Relaxed crystal structures

UZr2Nb2 (R-3m), relaxed in PBE:
{"group": "R-3m", "cell": {"a": 4.791, "c": 15.387}, "sites": [["U", "3a", 0, 0, 0], ["Zr", "6c", 0, 0, 0.2005], ["Nb", "6c", 0, 0, 0.3962]]}

UOs2Ga2 (Fddd), relaxed in PBE:
{"group": "Fddd", "origin": 1, "cell": {"a": 4.624, "b": 9.447, "c": 17.165}, "sites": [["U", "8a", 0, 0, 0], ["Os", "16f", 0, 0.347, 0], ["Ga", "16g", 0, 0, 0.3732]]}

Th2Pa2U (C2/m), relaxed in PBE:
{"group": "I2/m", "cell": {"a": 7.527, "b": 4.78, "c": 7.51, "beta": 90.22}, "sites": [["U", "2a", 0, 0, 0], ["Pa", "4i", 0.2006, 0, 0.3953], ["Th", "4i", 0.4007, 0, 0.7978]]}

UHf2Mo2 (R-3m), relaxed in PBE:
{"group": "R-3m", "cell": {"a": 4.62, "c": 15.787}, "sites": [["U", "3a", 0, 0, 0], ["Hf", "6c", 0, 0, 0.2069], ["Mo", "6c", 0, 0, 0.3974]]}

UTa2Nb2 (R-3m), relaxed in r2SCAN:
{"group": "R-3m", "cell": {"a": 4.72, "c": 14.511}, "sites": [["U", "3a", 0, 0, 0], ["Ta", "6c", 0, 0, 0.1968], ["Nb", "6c", 0, 0, 0.3994]]}
